Relaxed point defects in Ag2Ga2TeS3 (C2)

Each is one defect in a periodic cell, named by the atoms that it adds and removes. Nearby atoms may have rearranged, and its site needn't be the most stable one. Unless it was free, the lattice is the bulk crystal's, which may come from another functional.

One interstitial Ga atom (Ag12Ga13S18Te6, charge +3), loosely relaxed in r2SCAN+rVV10:
49
Lattice="-3.252 8.636 -5.3301 -3.252 -8.636 -5.3301 -12.0416 0 0.0525" pbc="T T T"
Ag -8.674 0.154 -9.861
S -10.448 1.792 -9.15
S -16.338 -1.315 -9.046
Ga -6.067 -2.66 -8.554
Ga -12.087 0.273 -8.618
Ga -6.074 2.743 -8.465
S -7.922 -1.415 -8.06
S -13.967 1.484 -8.004
S -7.826 4.163 -7.86
S -13.829 -4.214 -7.835
Ga -15.753 0.174 -7.462
Ga -9.769 -2.573 -7.43
Ga -9.963 3.119 -7.376
Ga -15.71 -5.365 -7.258
S -11.522 -1.191 -6.954
S -5.476 -4.029 -6.793
S -5.449 1.419 -6.754
S -11.54 4.611 -6.8
Ag -7.316 -5.65 -6.083
Ag -13.164 2.78 -6.004
Ag -7.257 -0.215 -5.943
Ag -12.402 -3.521 -5.834
Ag -7.38 5.464 -5.75
Te -9.259 1.668 -5.373
Te -9.214 7.445 -5.359
Te -15.282 -7.054 -5.324
Te -9.469 -4.043 -5.293
Te -14.725 -1.074 -5.329
Te -15.23 4.534 -5.27
Ag -5.155 -2.287 -5.024
Ag -11.378 -6.01 -4.772
Ag -11.462 0.096 -4.769
Ag -5.325 2.951 -4.742
Ag -11.247 5.764 -4.539
S -7.022 -1.333 -3.723
S -13.007 1.824 -3.63
S -7.041 4.393 -3.585
S -13.385 -4.074 -3.52
Ga -3.247 -2.722 -3.296
Ga -8.871 -2.645 -3.211
Ga -2.731 0.498 -3.241
Ga -8.877 3.066 -3.229
S -10.71 -1.335 -2.738
S -4.666 1.523 -2.722
Ga -6.456 0.228 -2.115
Ga -12.402 -2.564 -1.91
S -2.326 -1.258 -1.671
S -8.298 1.488 -1.66
Ag -9.948 -0.185 -0.627

One interstitial Ga atom (Ag12Ga13S18Te6, charge +1), relaxed in r2SCAN+rVV10:
49
Lattice="-3.252 8.636 -5.3301 -3.252 -8.636 -5.3301 -12.0416 0 0.0525" pbc="T T T"
Ag -8.616 0.099 -9.887
S -10.356 1.817 -9.236
S -16.273 -1.264 -8.983
Ga -12.063 0.396 -8.784
Ga -5.972 -2.659 -8.537
Ga -6.08 3.013 -8.427
S -7.842 -1.453 -8.049
S -13.932 1.468 -7.984
S -7.913 4.242 -7.881
Ga -9.716 -2.647 -7.584
Ga -9.788 3.044 -7.383
Ga -15.735 0.21 -7.304
S -11.26 -1.005 -7.162
Ag -13.389 -2.302 -7.074
S -5.445 -4.069 -6.799
S -5.467 1.538 -6.793
S -11.469 4.465 -6.833
Ag -7.327 -5.62 -6.155
Ag -7.169 5.79 -6.051
Ag -7.201 -0.14 -6.013
Ag -13.195 2.784 -5.983
Te -9.304 7.414 -5.367
Te -9.467 -3.997 -5.335
Te -9.32 1.521 -5.329
Te -15.24 -6.981 -5.208
Te -15.244 -1.288 -5.238
Te -3.223 4.412 -5.172
Ga -11.956 -2.243 -4.843
Ag -11.546 -5.757 -4.574
Ag -5.372 2.801 -4.579
Ag -11.301 5.689 -4.582
Ag -5.298 -2.956 -4.516
S -7.091 -1.305 -3.773
Ag -11.202 0.163 -3.848
S -7.116 4.485 -3.843
S -13.145 1.679 -3.647
S -13.217 -4.117 -3.517
Ga -8.784 3.016 -3.292
Ga -8.782 -2.7 -3.16
Ga -2.743 0.166 -3.186
S -4.621 1.363 -2.656
S -10.678 4.169 -2.675
S -10.545 -1.573 -2.214
Ga -6.494 0.173 -2.128
Ga -12.566 3.1 -1.922
Ga -12.538 -2.744 -1.788
S -8.123 1.669 -1.568
S -2.142 -1.209 -1.45
Ag -9.784 0.132 -0.47

One interstitial Ga atom (Ag12Ga13S18Te6, charge +2, atomic moments summing to 0.7 μB), relaxed in r2SCAN+rVV10:
49
Lattice="-3.252 8.636 -5.3301 -3.252 -8.636 -5.3301 -12.0416 0 0.0525" pbc="T T T"
Ag -8.63 0.105 -9.862
S -10.371 1.829 -9.217
S -16.277 -1.257 -8.984
Ga -12.067 0.395 -8.736
Ga -5.976 -2.645 -8.533
Ga -6.074 3.051 -8.472
S -7.83 -1.428 -8.022
S -13.913 1.467 -7.924
S -7.884 4.28 -7.883
Ga -9.666 -2.665 -7.594
Ga -9.767 3.083 -7.385
Ga -15.73 0.203 -7.292
Ag -13.338 -2.357 -7.094
S -11.238 -1.038 -7.101
S -5.488 -4.059 -6.781
S -5.435 1.584 -6.825
S -11.442 4.522 -6.831
Ag -7.35 -5.613 -6.101
Ag -7.201 -0.045 -6.013
Ag -13.173 2.863 -5.983
Ag -7.159 5.802 -6.02
Te -3.213 -6.981 -5.259
Te -9.588 -3.978 -5.294
Te -9.34 1.549 -5.337
Te -9.297 7.411 -5.33
Te -15.168 -1.303 -5.228
Te -3.228 4.43 -5.167
Ga -11.93 -2.354 -4.882
Ag -11.583 -5.992 -4.612
Ag -5.371 2.775 -4.587
Ag -5.243 -2.926 -4.524
Ag -11.293 5.686 -4.547
Ag -11.307 0.126 -4.007
S -7.049 -1.283 -3.796
S -7.103 4.472 -3.83
S -13.18 1.705 -3.653
S -13.089 -4.132 -3.53
Ga -8.79 3.017 -3.286
Ga -8.736 -2.667 -3.169
Ga -2.755 0.183 -3.166
S -10.702 4.143 -2.663
S -4.63 1.379 -2.637
S -10.6 -1.546 -2.362
Ga -6.481 0.164 -2.107
Ga -12.612 3.099 -1.91
Ga -12.542 -2.732 -1.766
S -8.171 1.612 -1.591
S -2.145 -1.2 -1.441
Ag -9.852 0.053 -0.504

S in place of one Ag atom (Ag11Ga12S19Te6, charge +1), loosely relaxed in r2SCAN+rVV10:
48
Lattice="-3.252 8.636 -5.3301 -3.252 -8.636 -5.3301 -12.0416 0 0.0525" pbc="T T T"
Ag -8.631 -0.078 -10.117
S -16.388 -1.222 -9.102
S -10.329 1.567 -9.042
Ga -6.121 -2.599 -8.655
Ga -12.102 0.212 -8.466
S -7.917 -1.343 -8.088
S -13.96 1.443 -7.975
Ga -9.62 3.036 -7.485
Ga -9.676 -2.571 -7.425
Ga -15.89 0.291 -7.445
S -5.45 -4.102 -7.023
S -5.584 1.698 -7.049
S -11.485 -1.272 -6.831
S -11.352 4.408 -6.791
Ag -13.37 -2.842 -6.109
Ag -7.019 -5.869 -5.98
Ag -13.204 2.82 -6
Ag -7.123 5.606 -5.972
Te -3.325 -6.944 -5.422
Te -9.091 -4.072 -5.361
Te -3.441 -1.197 -5.411
Te -15.284 4.531 -5.345
Te -9.159 7.405 -5.251
Te -9.153 1.533 -5.17
S -7.179 -0.022 -5.142
Ag -5.342 2.84 -4.783
Ag -5.479 -2.952 -4.695
Ag -11.354 -0.11 -4.59
Ag -11.361 5.854 -4.637
Ag -11.249 -5.603 -4.543
S -13.103 -4.031 -3.852
S -13.081 1.577 -3.789
S -7.02 4.492 -3.686
Ga -2.754 -5.474 -3.389
S -7.16 -1.165 -3.432
Ga -2.813 0.201 -3.331
Ga -8.897 -2.852 -3.143
Ga -8.714 3.126 -3.074
S -10.653 4.285 -2.754
S -4.63 -4.271 -2.715
S -4.596 1.524 -2.697
S -10.637 -1.5 -2.601
Ga -12.545 -2.672 -2.089
Ga -12.526 3.102 -2.14
Ga -6.362 0.415 -1.819
S -2.25 -1.279 -1.669
S -8.212 1.67 -1.39
Ag -10.017 -0.003 -0.66

S in place of one Ga atom (Ag12Ga11S19Te6, charge +3), relaxed in r2SCAN+rVV10:
48
Lattice="-3.252 8.636 -5.3301 -3.252 -8.636 -5.3301 -12.0416 0 0.0525" pbc="T T T"
Ag -8.291 0.241 -9.897
S -10.274 1.655 -9.165
S -16.379 -1.293 -9.011
Ga -12.046 0.272 -8.624
Ga -6.052 -2.766 -8.53
S -6.149 3.506 -8.392
S -7.886 -1.501 -8.037
S -13.903 1.503 -8.002
Ga -9.761 -2.655 -7.464
Ga -9.747 3.093 -7.472
Ga -15.637 0.154 -7.374
S -11.484 -1.223 -6.948
S -11.468 4.481 -6.913
S -5.466 -4.195 -6.815
S -5.339 1.268 -6.565
Ag -13.131 -3.008 -6.086
Ag -7.353 -5.768 -6.043
Ag -7.194 -0.207 -5.987
Ag -7.226 5.771 -5.985
Ag -13.008 2.672 -5.878
Te -9.227 1.635 -5.409
Te -9.463 -4.123 -5.331
Te -15.15 4.445 -5.316
Te -9.348 7.394 -5.323
Te -15.094 -1.242 -5.231
Te -14.926 -6.843 -5.057
Ag -5.373 -2.626 -4.825
Ag -11.42 0.041 -4.736
Ag -5.283 2.86 -4.68
Ag -11.499 5.709 -4.68
Ag -11.616 -5.681 -4.573
S -7.036 4.478 -3.815
S -13.359 -3.924 -3.656
S -7.167 -1.286 -3.743
S -13.069 1.612 -3.566
Ga -8.784 3.054 -3.289
Ga -8.908 -2.709 -3.249
Ga -2.784 0.222 -3.134
S -4.701 -4.046 -2.81
S -10.727 -1.395 -2.692
S -4.684 1.41 -2.673
S -10.641 4.309 -2.721
Ga -6.536 0.215 -2.087
Ga -12.442 3.11 -1.936
Ga -12.529 -2.523 -1.846
S -8.266 1.623 -1.557
S -2.212 -1.144 -1.362
Ag -9.819 -0.248 -0.629

S in place of one Ga atom (Ag12Ga11S19Te6, charge +1), loosely relaxed in r2SCAN+rVV10:
48
Lattice="-3.252 8.636 -5.3301 -3.252 -8.636 -5.3301 -12.0416 0 0.0525" pbc="T T T"
Ag -8.389 0.178 -9.915
S -10.302 1.67 -9.101
S -16.342 -1.343 -9.004
Ga -6.064 -2.74 -8.608
Ga -12.054 0.278 -8.557
S -5.961 3.518 -8.469
S -7.883 -1.484 -8.026
S -13.942 1.445 -7.945
Ga -9.755 -2.656 -7.459
Ga -9.73 3.142 -7.424
Ga -15.74 0.143 -7.314
S -5.491 -4.177 -6.888
S -11.405 -1.162 -6.886
S -5.517 1.336 -6.888
S -11.551 4.431 -6.87
Ag -13.145 -2.839 -6.213
Ag -7.291 -5.779 -6.002
Ag -7.23 5.705 -6.028
Ag -7.077 -0.352 -5.914
Ag -13.201 2.712 -5.854
Te -9.096 1.66 -5.399
Te -3.288 4.447 -5.374
Te -9.372 -4.072 -5.305
Te -9.291 7.421 -5.271
Te -15.162 -1.244 -5.209
Te -15.03 -6.824 -5.068
Ag -5.448 -2.667 -4.867
Ag -5.397 2.684 -4.789
Ag -11.263 0.128 -4.655
Ag -11.397 5.699 -4.697
Ag -11.418 -5.765 -4.582
S -13.167 -3.944 -3.81
S -7.056 4.482 -3.772
S -7.166 -1.273 -3.618
S -13.057 1.596 -3.56
Ga -8.792 3.069 -3.257
Ga -8.89 -2.699 -3.172
Ga -2.803 0.23 -3.155
S -4.785 -4.053 -2.806
S -4.683 1.451 -2.672
S -10.655 4.293 -2.703
S -10.708 -1.385 -2.641
Ga -6.507 0.241 -2.015
Ga -12.524 -2.56 -1.928
Ga -12.471 3.125 -1.947
S -8.262 1.635 -1.525
S -2.207 -1.174 -1.421
Ag -9.85 -0.198 -0.581

S in place of one Ga atom (Ag12Ga11S19Te6, charge +2, atomic moments summing to 0.7 μB), loosely relaxed in r2SCAN+rVV10:
48
Lattice="-3.252 8.636 -5.3301 -3.252 -8.636 -5.3301 -12.0416 0 0.0525" pbc="T T T"
Ag -8.304 0.24 -9.902
S -10.283 1.661 -9.161
S -16.363 -1.302 -8.983
Ga -12.05 0.271 -8.617
Ga -6.041 -2.756 -8.548
S -6.191 3.499 -8.374
S -7.885 -1.505 -8.042
S -13.913 1.484 -8.006
Ga -9.763 -2.65 -7.466
Ga -9.756 3.106 -7.465
Ga -15.642 0.138 -7.313
S -11.462 -1.203 -6.944
S -11.498 4.471 -6.915
S -5.478 -4.19 -6.825
S -5.33 1.336 -6.628
Ag -13.058 -3.034 -6.084
Ag -7.355 -5.754 -6.039
Ag -7.129 -0.22 -6.012
Ag -7.24 5.758 -6.001
Ag -13.053 2.638 -5.889
Te -9.184 1.644 -5.424
Te -9.472 -4.111 -5.325
Te -15.168 4.449 -5.311
Te -9.351 7.404 -5.321
Te -15.042 -1.263 -5.215
Te -14.941 -6.837 -5.066
Ag -5.368 -2.583 -4.876
Ag -11.374 0.068 -4.721
Ag -5.298 2.866 -4.677
Ag -11.469 5.696 -4.683
Ag -11.613 -5.709 -4.595
S -7.058 4.486 -3.799
S -7.173 -1.274 -3.735
S -13.351 -3.974 -3.634
S -13.067 1.608 -3.553
Ga -8.803 3.058 -3.296
Ga -8.903 -2.696 -3.239
Ga -2.786 0.213 -3.136
S -4.746 -4.017 -2.832
S -10.733 -1.398 -2.672
S -4.685 1.409 -2.676
S -10.649 4.305 -2.708
Ga -6.536 0.216 -2.087
Ga -12.542 -2.542 -1.854
Ga -12.453 3.112 -1.931
S -8.275 1.623 -1.567
S -2.218 -1.156 -1.363
Ag -9.809 -0.257 -0.604

Te in place of one Ag atom (Ag11Ga12S18Te7, charge +3), loosely relaxed in r2SCAN+rVV10:
48
Lattice="-3.252 8.636 -5.3301 -3.252 -8.636 -5.3301 -12.0416 0 0.0525" pbc="T T T"
Ag -8.596 -0.065 -10.032
S -16.407 -1.273 -9.154
S -10.284 1.59 -9.016
Ga -6.108 -2.649 -8.58
Ga -12.058 0.243 -8.483
S -7.916 -1.377 -7.978
S -13.911 1.482 -7.973
Ga -15.7 0.184 -7.551
Ga -9.743 -2.637 -7.351
Ga -9.703 3.092 -7.429
S -5.382 1.791 -7.187
S -5.446 -4.171 -7.01
S -11.505 -1.25 -6.824
S -11.458 4.431 -6.791
Ag -13.387 -2.804 -6.1
Ag -7.08 -5.826 -5.902
Ag -13.296 2.889 -5.945
Ag -7.142 5.671 -5.859
Te -6.705 0.194 -5.593
Te -3.305 -6.947 -5.409
Te -3.574 -1.187 -5.385
Te -3.378 4.523 -5.351
Te -9.18 -4.094 -5.283
Te -9.176 1.616 -5.233
Te -9.193 7.422 -5.229
Ag -5.217 2.525 -4.815
Ag -5.616 -3.133 -4.705
Ag -11.339 5.805 -4.654
Ag -11.355 -5.653 -4.559
Ag -11.284 -0.157 -4.577
S -13.15 -3.99 -3.871
S -13.046 1.546 -3.824
S -6.922 4.438 -3.678
Ga -2.912 -5.304 -3.498
S -7.097 -1.27 -3.496
Ga -2.788 0.219 -3.293
Ga -8.907 -2.765 -3.118
Ga -8.712 3.158 -3.097
S -10.653 4.307 -2.726
S -4.683 -4.202 -2.613
S -4.599 1.519 -2.625
S -10.683 -1.489 -2.532
Ga -12.496 3.057 -2.162
Ga -12.609 -2.651 -2.093
Ga -6.428 0.322 -1.873
S -2.276 -1.252 -1.615
S -8.203 1.677 -1.438
Ag -9.958 0.039 -0.677

Te in place of one Ag atom (Ag11Ga12S18Te7, charge +1), loosely relaxed in r2SCAN+rVV10:
48
Lattice="-3.252 8.636 -5.3301 -3.252 -8.636 -5.3301 -12.0416 0 0.0525" pbc="T T T"
Ag -8.711 0.125 -10.224
S -16.376 -1.236 -9.117
S -10.355 1.619 -8.969
Ga -6.099 -2.633 -8.72
Ga -12.087 0.216 -8.394
S -7.937 -1.35 -8.279
S -13.976 1.432 -8.012
Ga -15.891 0.294 -7.468
Ga -9.642 -2.556 -7.366
Ga -9.626 3.1 -7.424
S -5.501 -4.121 -7.052
S -5.564 1.731 -7.101
S -11.451 -1.258 -6.758
S -11.413 4.359 -6.677
Ag -13.333 -2.862 -6.147
Ag -7.007 -6.005 -5.982
Ag -13.261 2.747 -6.006
Ag -7.099 5.498 -5.947
Te -15.336 -6.91 -5.405
Te -3.406 -1.215 -5.444
Te -7.289 -0.433 -5.413
Te -15.311 4.515 -5.399
Te -8.979 -4.033 -5.301
Te -9.251 1.665 -5.16
Te -9.044 7.434 -5.191
Ag -5.486 -2.948 -4.755
Ag -5.381 2.839 -4.827
Ag -11.272 5.94 -4.65
Ag -11.379 -0.037 -4.551
Ag -11.171 -5.509 -4.539
S -13.08 -3.997 -3.869
S -13.141 1.582 -3.776
S -6.999 4.5 -3.624
Ga -2.734 -5.433 -3.423
Ga -2.853 0.184 -3.333
S -7.076 -1.339 -3.183
Ga -8.883 -2.857 -3.005
Ga -8.704 3.14 -3.035
S -10.658 4.297 -2.775
S -4.625 -4.252 -2.738
S -4.648 1.513 -2.739
S -10.643 -1.477 -2.601
Ga -12.537 3.128 -2.174
Ga -12.556 -2.626 -2.104
Ga -6.369 0.419 -1.755
S -2.292 -1.282 -1.664
S -8.208 1.688 -1.341
Ag -10.005 -0.004 -0.663

Te in place of one Ag atom (Ag11Ga12S18Te7, charge +2, atomic moments summing to 0.7 μB), loosely relaxed in r2SCAN+rVV10:
48
Lattice="-3.252 8.636 -5.3301 -3.252 -8.636 -5.3301 -12.0416 0 0.0525" pbc="T T T"
Ag -8.652 -0.144 -10.08
S -16.418 -1.234 -9.163
S -10.28 1.568 -9.006
Ga -6.14 -2.608 -8.637
Ga -12.051 0.226 -8.466
S -7.948 -1.374 -8.016
S -13.898 1.472 -7.98
Ga -15.735 0.227 -7.559
Ga -9.731 -2.631 -7.373
Ga -9.688 3.07 -7.423
S -5.456 -4.147 -7.071
S -5.315 1.846 -7.139
S -11.518 -1.279 -6.817
S -11.434 4.428 -6.799
Ag -13.429 -2.799 -6.091
Ag -13.252 2.865 -5.961
Ag -7.034 -5.785 -5.858
Ag -7.157 5.675 -5.91
Te -6.639 0.243 -5.478
Te -3.374 -6.969 -5.417
Te -3.606 -1.159 -5.386
Te -3.323 4.533 -5.378
Te -9.165 -4.081 -5.295
Te -9.175 1.603 -5.236
Te -9.205 7.408 -5.201
Ag -5.581 -3.217 -4.733
Ag -5.289 2.71 -4.655
Ag -11.329 -5.652 -4.569
Ag -11.289 -0.145 -4.591
Ag -11.374 5.804 -4.64
S -13.146 -4.012 -3.89
S -13.058 1.535 -3.825
S -6.999 4.466 -3.69
Ga -2.87 -5.381 -3.48
S -7.041 -1.297 -3.455
Ga -2.807 0.226 -3.291
Ga -8.869 -2.754 -3.126
Ga -8.752 3.134 -3.121
S -10.676 4.3 -2.716
S -4.66 -4.249 -2.635
S -10.66 -1.489 -2.563
S -4.566 1.505 -2.536
Ga -12.52 3.056 -2.169
Ga -12.571 -2.674 -2.113
Ga -6.415 0.319 -1.845
S -2.261 -1.289 -1.666
S -8.208 1.673 -1.448
Ag -10.005 0.07 -0.688

Te in place of one Ga atom (Ag12Ga11S18Te7, charge +1), loosely relaxed in r2SCAN+rVV10:
48
Lattice="-3.252 8.636 -5.3301 -3.252 -8.636 -5.3301 -12.0416 0 0.0525" pbc="T T T"
Ag -8.507 0.117 -10.007
S -16.338 -1.338 -9.056
S -10.351 1.647 -9.063
Ga -6.07 -2.715 -8.641
Ga -12.058 0.223 -8.539
S -7.901 -1.461 -8.09
Te -6.001 3.415 -8.132
S -13.942 1.392 -7.936
Ga -9.734 -2.666 -7.442
Ga -9.906 3.149 -7.387
Ga -15.683 0.036 -7.338
S -5.502 -4.168 -6.953
S -11.394 -1.192 -6.865
S -5.474 1.222 -6.752
S -11.698 4.44 -6.839
Ag -13.11 -2.884 -6.177
Ag -7.233 5.7 -6.068
Ag -7.215 -5.832 -5.977
Ag -7.246 -0.426 -5.93
Ag -13.307 2.646 -5.834
Te -9.116 1.7 -5.401
Te -15.322 4.511 -5.367
Te -9.237 -4.039 -5.295
Te -9.271 7.434 -5.292
Te -15.178 -1.315 -5.211
Te -15.168 -6.832 -5.119
Ag -5.501 -2.678 -4.93
Ag -11.23 0.109 -4.66
Ag -5.354 2.768 -4.726
Ag -11.356 5.712 -4.705
Ag -11.252 -5.794 -4.573
S -12.882 -3.921 -3.844
S -7.065 4.51 -3.785
S -7.14 -1.237 -3.606
S -13.034 1.573 -3.576
Ga -8.788 3.091 -3.257
Ga -2.79 0.215 -3.198
Ga -8.88 -2.641 -3.146
S -5.043 -4.031 -2.79
S -4.637 1.458 -2.672
S -10.649 4.309 -2.709
S -10.628 -1.273 -2.595
Ga -12.428 -2.519 -2.038
Ga -6.482 0.279 -2.018
Ga -12.476 3.151 -1.997
S -2.203 -1.233 -1.507
S -8.204 1.697 -1.526
Ag -9.877 0.018 -0.543

Ag in place of one S atom (Ag13Ga12S17Te6, charge +1), loosely relaxed in r2SCAN+rVV10:
48
Lattice="-3.252 8.636 -5.3301 -3.252 -8.636 -5.3301 -12.0416 0 0.0525" pbc="T T T"
Ag -8.602 0.158 -10.009
S -16.389 -1.223 -9.019
S -10.386 1.671 -9.044
Ga -6.043 -2.693 -8.652
Ga -5.982 3.096 -8.6
Ga -12.138 0.281 -8.481
S -7.888 -1.407 -8.081
S -14.034 1.502 -8.029
Ga -15.996 0.431 -7.412
Ga -9.682 3.118 -7.412
Ga -9.778 -2.534 -7.346
S -5.461 -4.167 -6.975
S -11.494 -1.128 -6.767
S -11.477 4.387 -6.762
Ag -6.016 1.605 -6.529
Ag -13.251 -2.902 -6.106
Ag -7.229 5.769 -6.122
Ag -7.175 -5.859 -6.042
Ag -13.214 2.675 -5.966
Ag -7.273 -0.864 -5.802
Te -15.32 -1.143 -5.398
Te -8.763 1.679 -5.41
Te -15.271 4.491 -5.382
Te -15.205 -6.968 -5.328
Te -9.221 -4.087 -5.337
Te -9.242 7.463 -5.245
Ag -5.283 -2.893 -4.763
Ag -11.389 5.848 -4.664
Ag -11.401 -5.64 -4.649
Ag -11.025 0.154 -4.624
Ag -5.269 3.207 -4.185
S -13.17 -4.011 -3.787
S -12.989 1.565 -3.732
S -7.171 4.711 -3.725
S -7.01 -1.428 -3.476
Ga -2.724 0.171 -3.308
Ga -8.746 3.121 -3.212
Ga -8.827 -2.802 -3.114
S -10.651 4.301 -2.754
S -4.618 -4.286 -2.744
S -10.623 -1.467 -2.66
S -4.611 1.382 -2.707
Ga -12.525 -2.611 -2.082
Ga -12.48 3.096 -2.089
Ga -6.476 0.261 -1.985
S -2.183 -1.204 -1.556
S -8.216 1.66 -1.536
Ag -9.91 -0.122 -0.66

Ag in place of one S atom (Ag13Ga12S17Te6, charge +3), loosely relaxed in r2SCAN+rVV10:
48
Lattice="-3.252 8.636 -5.3301 -3.252 -8.636 -5.3301 -12.0416 0 0.0525" pbc="T T T"
Ag -8.618 -0.218 -9.947
S -10.358 1.556 -9.172
S -16.364 -1.195 -9.035
Ga -5.361 2.789 -8.725
Ga -6.001 -2.656 -8.576
Ga -12.065 0.141 -8.55
S -13.867 1.412 -7.957
S -7.86 -1.483 -7.947
Ga -9.72 -2.68 -7.378
Ga -15.656 0.127 -7.298
Ga -10.184 2.795 -7.327
S -5.453 -4.141 -6.905
S -11.538 4.542 -6.922
S -11.393 -1.206 -6.843
S -5.286 1.626 -6.823
Ag -7.19 -5.771 -6.057
Ag -13.076 -2.922 -6.12
Ag -7.037 -0.098 -6.047
Ag -13.206 2.752 -5.924
Ag -7.128 6.158 -5.66
Te -9.067 1.675 -5.362
Te -9.323 -4.18 -5.325
Te -15.22 4.515 -5.275
Te -9.536 7.394 -5.305
Te -3.415 -6.961 -5.244
Te -15.163 -1.304 -5.229
Ag -5.546 -2.507 -5.032
Ag -11.271 0.08 -4.637
Ag -5.292 2.909 -4.582
Ag -11.63 5.581 -4.583
Ag -11.477 -5.766 -4.515
S -13.117 -3.956 -3.756
S -7.049 4.538 -3.763
S -7.138 -1.239 -3.68
S -13.059 1.626 -3.654
Ga -8.987 -2.619 -3.338
Ga -2.775 0.235 -3.24
Ga -8.806 3.167 -3.231
S -4.639 1.424 -2.661
S -10.668 4.323 -2.659
S -10.686 -1.337 -2.605
Ag -5.877 -3.146 -2.215
Ga -12.457 -2.632 -1.971
Ga -6.52 0.332 -2.028
Ga -12.475 3.113 -2.003
S -2.198 -1.258 -1.576
S -8.264 1.71 -1.546
Ag -10.021 0.085 -0.604

Ag in place of one S atom (Ag13Ga12S17Te6, charge -1), loosely relaxed in r2SCAN+rVV10:
48
Lattice="-3.252 8.636 -5.3301 -3.252 -8.636 -5.3301 -12.0416 0 0.0525" pbc="T T T"
Ag -8.457 0.026 -9.991
S -16.327 -1.336 -9.135
S -10.394 1.485 -9.05
Ga -6.065 -2.653 -8.614
Ga -12.067 0.049 -8.562
Ga -5.835 3.539 -8.29
S -13.889 -4.333 -7.942
S -7.858 -1.38 -7.93
S -13.915 1.234 -7.935
Ga -9.987 3.497 -7.838
Ag -7.827 4.745 -7.537
Ga -9.669 -2.682 -7.36
Ga -15.771 0.011 -7.354
S -5.426 -4.147 -6.991
S -5.348 1.543 -7.024
S -11.894 4.497 -6.921
S -11.481 -1.363 -6.85
Ag -7.095 -5.918 -5.954
Ag -13.329 -2.873 -5.893
Ag -7.23 0.173 -5.924
Ag -13.536 2.769 -5.95
Te -9.258 1.996 -5.567
Ag -6.752 6.202 -5.473
Te -3.451 4.606 -5.36
Te -9.313 7.266 -5.385
Te -9.166 -4.072 -5.266
Te -3.252 -6.696 -5.15
Te -3.517 -1.426 -5.24
Ag -11.149 0.127 -4.8
Ag -11.14 -6.005 -4.652
Ag -5.391 2.556 -4.738
Ag -11.414 5.533 -4.677
Ag -5.989 -3.597 -4.519
S -12.678 -4.112 -3.77
S -7.084 -1.239 -3.792
S -13.063 1.59 -3.773
S -6.958 4.449 -3.676
Ga -2.778 0.187 -3.352
Ga -8.807 3.102 -3.291
Ga -8.901 -2.525 -3.178
S -10.631 -1.178 -2.645
S -4.597 1.415 -2.642
Ga -12.346 -2.58 -2.133
Ga -6.464 0.185 -2.114
Ga -12.48 3.033 -2.049
S -2.023 -1.137 -1.639
S -8.194 1.605 -1.62
Ag -10.081 0.182 -0.524

Ag in place of one S atom (Ag13Ga12S17Te6, charge -3), loosely relaxed in r2SCAN+rVV10:
48
Lattice="-3.252 8.636 -5.3301 -3.252 -8.636 -5.3301 -12.0416 0 0.0525" pbc="T T T"
Ag -8.599 0.149 -10.043
S -16.393 -1.184 -9.121
S -10.365 1.477 -8.771
Ga -6.088 -2.57 -8.653
Ga -12.034 0.053 -8.441
S -7.914 -1.347 -7.964
Ga -8.613 3.303 -8.032
S -13.914 1.264 -7.931
Ga -6.194 3.321 -7.848
S -5.548 -4.284 -7.264
Ga -15.718 0.039 -7.287
Ga -9.69 -2.63 -7.236
S -11.541 4.613 -6.813
S -11.56 -1.4 -6.699
S -5.279 1.465 -6.705
Ag -13.307 3.001 -6.179
Ag -6.866 5.147 -6.109
Ag -13.393 -3.069 -5.887
Ag -7.304 0.09 -5.932
Ag -7.233 -6.374 -5.764
Te -9.168 2.09 -5.511
Te -3.368 4.674 -5.423
Te -3.319 -6.662 -5.269
Te -9.127 7.32 -5.327
Te -8.979 -4.045 -5.184
Te -3.556 -1.499 -5.239
Ag -5.805 -3.983 -4.861
Ag -11.1 0.268 -4.82
Ag -5.385 2.939 -4.604
Ag -11.389 5.825 -4.649
Ag -11.163 -5.592 -4.42
S -13.168 1.584 -3.965
S -13.104 -4.199 -3.624
S -7.215 -1.059 -3.613
S -7.085 4.59 -3.559
Ga -2.833 0.168 -3.37
Ga -8.801 3.104 -3.171
Ga -8.904 -2.566 -3.009
S -10.764 -1.262 -2.752
S -4.654 1.455 -2.66
S -10.705 4.311 -2.691
Ag -5.497 -2.704 -2.553
Ga -12.569 -2.543 -2.172
Ga -12.511 2.954 -2.213
Ga -6.542 0.322 -1.915
S -2.227 -1.143 -1.606
S -8.244 1.755 -1.364
Ag -10.22 0.162 -0.711

Ag in place of one S atom (Ag13Ga12S17Te6, charge +2, atomic moments summing to 0.6 μB), loosely relaxed in r2SCAN+rVV10:
48
Lattice="-3.252 8.636 -5.3301 -3.252 -8.636 -5.3301 -12.0416 0 0.0525" pbc="T T T"
Ag -8.645 -0.189 -9.952
S -10.256 1.61 -9.06
S -16.349 -1.278 -9.046
Ga -5.374 2.782 -8.768
Ga -6.043 -2.674 -8.588
Ga -11.991 0.242 -8.513
S -13.891 1.409 -7.966
S -7.858 -1.448 -7.929
Ga -9.716 3.21 -7.446
Ga -9.708 -2.67 -7.346
Ga -15.666 0.1 -7.344
S -5.518 -4.202 -6.949
S -5.336 1.569 -6.901
S -11.658 4.417 -6.876
S -11.408 -1.214 -6.845
Ag -13.137 -2.892 -6.129
Ag -7.216 -5.871 -5.952
Ag -7.155 -0.078 -5.933
Ag -13.324 2.76 -5.905
Ag -7.072 6.1 -5.58
Te -9.162 1.724 -5.371
Te -3.378 -6.971 -5.3
Te -9.281 -4.133 -5.274
Te -3.298 4.525 -5.337
Te -9.44 7.434 -5.258
Te -15.234 -1.291 -5.234
Ag -5.613 -2.512 -5.133
Ag -11.285 0.061 -4.656
Ag -5.377 2.808 -4.661
Ag -11.521 5.593 -4.684
Ag -11.439 -5.737 -4.529
S -13.113 -3.957 -3.777
S -13.087 1.602 -3.682
S -7.042 4.498 -3.69
S -7.138 -1.27 -3.608
Ga -8.953 -2.695 -3.178
Ga -2.818 0.241 -3.241
Ga -8.818 3.109 -3.223
S -4.667 1.45 -2.66
S -10.676 4.324 -2.672
S -10.696 -1.358 -2.624
Ag -5.611 -3.044 -2.347
Ga -12.473 -2.622 -1.99
Ga -6.53 0.326 -1.994
Ga -12.496 3.115 -2.048
S -2.217 -1.252 -1.587
S -8.286 1.683 -1.502
Ag -10.028 0 -0.595
